Relaxed surfaces of Bi3ScMo2O12 (C2/c)

Miller indices refer to the conventional cell with roughly a = 17.2 Å, b = 11.8 Å, c = 5.4 Å, beta = 104.6°. A slab's termination, or an adsorbate's site, needn't be the most stable one. Unless it was free, the lattice is the bulk crystal's, which may come from another functional.

A (110) slab (12 Bi, 8 Mo, 48 O and 4 Sc atoms), relaxed in r2SCAN:
72
Lattice="5.3157 0 0 2.1386 10.0814 0 0 0 37.7521" pbc="T T F"
O 1.897 2.997 7.629
Mo 1.418 3.363 9.203
O 5.647 4.753 9.175
O 0.686 1.923 9.953
O 2.943 3.698 10.263
Bi 4.03 5.548 10.848
O 1.791 7.718 10.754
Bi 4.231 2.095 11.542
O 5.176 4.045 11.826
O 5.657 9.71 12.141
Mo 6.392 8.096 12.261
O 2.669 5.373 12.633
O 5.126 6.801 12.568
O 2.724 2.42 13.171
Sc 1.322 3.96 13.313
O 2.379 8.208 13.47
O 5.379 2.043 13.562
Bi 1.643 0.489 13.847
Bi 3.657 6.221 14.404
O 5.194 4.597 14.711
O 5.144 8.622 14.765
Sc 3.973 2.763 14.98
O 2.535 4.289 15.151
O 2.583 1.292 15.618
O 2.322 9.939 15.72
Mo 6.362 8.663 16.042
O 1.768 7.047 16.092
O 5.346 2.621 16.553
Bi 0.997 4.643 16.714
O 4.446 6.473 16.962
Bi 1.3 1.092 17.373
O 5.565 9.095 17.528
O 2.498 3.004 17.945
O 2.892 8.508 18.381
Mo 3.695 6.959 18.487
O 2.47 5.745 18.841
O 4.985 4.336 18.911
Mo 3.76 3.122 19.265
O 4.563 1.574 19.371
O 4.957 7.078 19.807
O 1.889 0.987 20.224
Bi 6.154 8.99 20.379
O 3.008 3.608 20.79
Bi 6.457 5.438 21.038
O 2.108 7.461 21.2
Mo 1.092 1.418 21.71
O 5.687 3.035 21.66
O 5.132 0.142 22.032
O 4.871 8.789 22.134
O 4.919 5.792 22.601
Sc 3.481 7.318 22.773
O 2.31 1.459 22.987
O 2.26 5.484 23.041
Bi 3.797 3.86 23.348
Bi 5.811 9.592 23.906
O 2.075 8.038 24.19
O 5.075 1.874 24.283
Sc 6.133 6.121 24.439
O 4.731 7.661 24.581
O 4.785 4.708 25.119
O 2.328 3.281 25.184
Mo 1.062 1.986 25.491
O 1.797 0.371 25.611
O 2.279 6.036 25.926
Bi 3.223 7.986 26.211
Bi 3.425 4.533 26.904
O 5.664 2.363 26.998
O 4.511 6.383 27.489
O 6.768 8.158 27.799
Mo 6.036 6.719 28.549
O 1.807 5.328 28.577
O 5.558 7.084 30.123

A (010) slab (12 Bi, 8 Mo, 48 O and 4 Sc atoms), relaxed in r2SCAN:
72
Lattice="5.3157 0 0 -1.0384 16.4842 0 0 0 31.3359" pbc="T T F"
O 0.692 3.994 7.527
O 0.927 12.49 7.527
O 2.22 1.657 7.755
O -0.6 14.827 7.755
Mo 1.212 2.806 8.604
Mo 0.407 13.678 8.604
Bi 3.987 0 8.703
O 5.023 1.943 9.36
O 1.912 14.541 9.36
O 2.045 3.579 9.993
O -0.426 12.905 9.993
O 2.753 0.76 10.381
O 4.182 15.724 10.381
Bi 3.707 2.507 11.199
Bi 3.228 13.977 11.199
Sc 1.329 0 11.684
O 5.222 1.316 12.469
O 1.713 15.168 12.469
O 2.556 1.389 12.988
O -0.937 15.095 12.988
O 4.382 4.251 13.255
O 2.553 12.233 13.255
O 2.907 6.627 13.473
O 4.028 9.858 13.473
Sc 3.987 0 13.67
Bi 1.003 2.495 14.095
Bi 0.616 13.99 14.095
Mo 3.72 5.423 14.388
Mo 3.215 11.062 14.388
Bi 0.81 8.242 14.712
O 0.064 0.814 15.089
O 1.555 15.67 15.089
O -0.272 6.328 15.332
O 1.891 10.157 15.332
O 2.475 4.611 15.369
O 4.46 11.873 15.369
O 2.41 1.915 16.004
O 4.979 3.631 15.967
O 1.956 12.853 15.967
O -0.791 14.57 16.004
O 2.074 7.428 16.247
O -0.455 9.056 16.247
Bi 1.329 0 16.623
Mo 3.735 2.819 16.948
Mo 3.201 13.665 16.948
Bi 1.136 5.747 17.241
Bi 0.484 10.737 17.241
Sc 3.468 8.242 17.666
O 4.547 1.616 17.863
O 2.388 14.869 17.863
O 3.072 3.991 18.081
O 3.863 12.493 18.081
O -0.417 6.853 18.348
O 2.037 9.631 18.348
O 2.233 6.926 18.867
O 4.703 9.558 18.867
Sc 0.81 8.242 19.652
Bi 3.747 5.735 20.137
Bi 3.188 10.749 20.137
O 4.701 7.482 20.955
O 2.234 9.002 20.955
O 0.093 4.663 21.343
O 1.526 11.821 21.343
O 2.431 6.299 21.976
O 4.504 10.185 21.976
Bi 3.468 8.242 22.633
Mo 0.927 5.436 22.732
Mo 0.693 11.048 22.732
O -0.081 6.585 23.58
O 1.7 9.899 23.58
O 1.447 4.248 23.809
O 0.173 12.236 23.809

A (100) slab (12 Bi, 8 Mo, 48 O and 4 Sc atoms), relaxed in r2SCAN:
72
Lattice="5.3157 0 0 0 11.6107 0 0 0 31.3442" pbc="T T F"
O 4.699 0.397 7.806
O 2.041 11.213 7.806
O 3.102 2.713 8.059
O 0.444 8.898 8.059
Mo 4.093 1.527 8.907
Mo 1.435 10.083 8.907
Bi 1.585 4.309 9.119
Bi 4.243 7.302 9.119
O 0.247 2.5 9.596
O 2.905 9.11 9.596
O 0.088 5.509 10.211
O 2.746 6.102 10.211
O 3.245 0.717 10.263
O 0.587 10.893 10.263
O 2.532 3.466 10.784
O 5.19 8.145 10.784
Bi 1.313 1.771 11.565
Sc 3.999 4.772 11.591
Sc 1.341 6.839 11.591
Bi 3.971 9.84 11.565
O 0.009 3.402 12.371
O 2.666 8.208 12.371
O 2.548 5.538 12.915
O 5.205 6.073 12.915
O 4.596 0.463 13.174
O 1.938 11.148 13.174
O 2.519 2.464 13.462
O 5.177 9.147 13.462
Bi 0.992 4.411 14.083
Bi 3.65 7.2 14.083
Mo 3.766 1.464 14.343
Mo 1.108 10.146 14.343
O 4.986 2.468 15.12
O 2.329 9.142 15.12
O 3.017 0.534 15.657
O 4.438 5.272 15.688
O 1.78 6.339 15.688
O 0.359 11.077 15.657
O 2.468 3.337 16.225
O 5.126 8.274 16.225
Mo 3.688 4.341 17.001
Mo 1.03 7.27 17.001
Bi 1.146 1.395 17.262
Bi 3.804 10.216 17.262
O 4.935 3.341 17.882
O 2.278 8.269 17.882
O 2.859 5.343 18.17
O 0.201 6.268 18.17
O 4.907 0.268 18.429
O 2.249 11.343 18.429
O 2.13 2.403 18.973
O 4.788 9.208 18.973
Sc 3.455 1.033 19.753
Bi 0.826 4.034 19.779
Bi 3.484 7.576 19.779
Sc 0.797 10.577 19.753
O 4.923 2.339 20.561
O 2.265 9.271 20.561
O 2.051 0.296 21.134
O 4.209 5.088 21.081
O 1.552 6.523 21.081
O 4.709 11.315 21.134
O 1.892 3.305 21.749
O 4.549 8.306 21.749
Bi 0.554 1.497 22.225
Bi 3.211 10.114 22.225
Mo 3.361 4.278 22.437
Mo 0.703 7.333 22.437
O 4.352 3.093 23.285
O 1.694 8.518 23.285
O 2.756 5.408 23.538
O 0.098 6.203 23.538

A (221) slab (24 Bi, 16 Mo, 96 O and 8 Sc atoms), relaxed in r2SCAN:
144
Lattice="10.3057 0 0 4.3342 15.1344 0 0 0 28.2198" pbc="T T F"
O 9.184 0.215 7.717
O 8.562 10.258 7.675
O 4.108 3.338 8.393
O 1.603 5.58 8.375
O 11.054 12.122 8.362
O 6.09 7.298 8.549
O 9.005 7.5 8.538
O 1.212 2.187 8.605
O 7.816 4.963 8.811
O 13.754 12.686 8.836
O 12.924 9.921 8.994
Bi 6.116 3.099 9.21
Bi 10.604 3.921 9.241
Sc 3.47 5.112 9.185
Mo 7.629 6.668 9.231
Bi 11.445 7.55 9.168
O 7.468 14.951 9.161
Mo 8.609 10.521 9.344
Mo 12.437 11.657 9.294
Bi 9.577 14.352 9.339
Mo 9.174 0.404 9.391
Bi 4.694 8.879 9.441
Sc 2.927 1.92 9.455
O 3.405 7.192 9.465
Bi 6.157 13.299 9.528
O 8.396 12.353 9.599
O 8.855 2.119 9.7
O 12.011 14.742 10.011
O 7.163 9.737 10.051
O 10.101 9.849 10.063
O 5.075 1.428 10.195
O 4.754 14.876 10.216
O 5.306 4.764 10.278
O 2.316 3.965 10.369
O 10.266 6.225 10.635
O 4.598 11.166 10.87
O 7.584 6.868 11
O 11.974 11.953 11.036
O 12.09 8.103 11.481
O 9.593 14.178 11.454
O 2.601 1.573 11.565
O 7.168 3.192 11.575
O 6.641 13.349 11.593
O 4.635 8.484 11.68
O 10.166 3.493 11.769
O 9.059 0.906 12.187
Sc 4.685 1.113 12.248
O 3.578 5.848 12.24
O 8.577 10.909 12.342
Mo 8.723 2.625 12.368
Bi 5.821 4.842 12.353
Mo 9.76 6.452 12.364
Mo 3.216 7.595 12.374
Bi 11.737 14.074 12.406
Bi 2.344 3.629 12.506
Bi 10.734 10.437 12.501
Bi 5.692 15.126 12.516
O 4.513 3.153 12.647
Mo 4.374 11.458 12.577
O 9.451 8.188 12.746
Bi 7.335 9.19 12.726
Sc 8.387 12.953 12.726
O 4.021 13.17 12.82
O 8.498 5.447 13.048
O 11.214 5.981 13.221
O 13.283 10.544 13.167
O 6.354 0.666 13.374
O 5.888 10.899 13.411
O 10.453 12.525 13.434
O 7.808 14.958 13.43
O 8.507 2.852 14.079
O 5.677 7.166 14.141
O 2.904 7.95 14.058
O 0.974 2.069 14.161
O 7.83 9.352 14.846
O 10.71 10.195 14.789
O 8.065 12.628 14.786
O 12.63 14.254 14.809
O 2.97 4.038 14.999
O 5.235 14.609 15.053
O 5.686 4.572 15.171
O 4.192 11.983 15.399
Bi 6.849 0.829 15.493
O 4.733 1.831 15.474
Sc 10.131 12.2 15.494
O 9.671 6.866 15.573
Mo 14.145 13.695 15.643
Bi 11.84 6.39 15.713
Bi 12.826 10.027 15.704
Bi 7.784 14.716 15.719
Mo 10.968 2.424 15.846
Bi 6.781 11.079 15.814
Mo 4.424 3.567 15.856
Bi 8.363 5.177 15.867
Mo 5.461 7.393 15.852
O 9.941 14.244 15.878
O 10.606 4.17 15.98
Sc 9.499 8.905 15.971
O 5.125 9.113 16.033
O 9.549 1.535 16.54
O 4.018 6.526 16.451
O 7.016 6.827 16.645
O 11.877 11.804 16.626
O 2.094 1.916 16.739
O 11.583 8.445 16.655
O 8.925 10.975 16.765
O 6.6 3.15 17.22
O 6.545 13.2 17.184
O 13.921 13.987 17.35
O 3.918 3.794 17.584
O 8.878 5.254 17.942
O 11.868 6.054 17.851
O 9.109 8.59 18.024
O 3.459 10.277 18.004
O 4.083 0.17 18.156
O 7.021 0.281 18.169
O 6.507 10.411 18.208
O 5.329 7.899 18.519
O 10.123 12.8 18.621
Bi 12.361 11.854 18.691
Bi 9.49 1.139 18.779
O 10.779 2.827 18.755
Sc 11.257 8.099 18.764
Mo 5.01 9.615 18.828
Bi 8.942 10.801 18.88
Mo 6.082 13.496 18.926
Mo 9.909 14.632 18.876
Mo 6.555 3.351 18.989
Sc 10.714 4.907 19.035
Bi 3.58 6.098 18.978
Bi 8.068 6.92 19.01
Bi 2.739 2.469 19.052
O 11.05 10.202 19.059
O 1.26 0.098 19.226
O 6.368 5.055 19.409
O 4.765 12.467 19.383
O 2.666 7.831 19.615
O 5.179 2.519 19.681
O 8.094 2.72 19.671
O 2.275 4.439 19.845
O 10.076 6.681 19.827
O 7.464 13.031 19.858
O 5 9.804 20.503
O 9.956 14.895 20.545
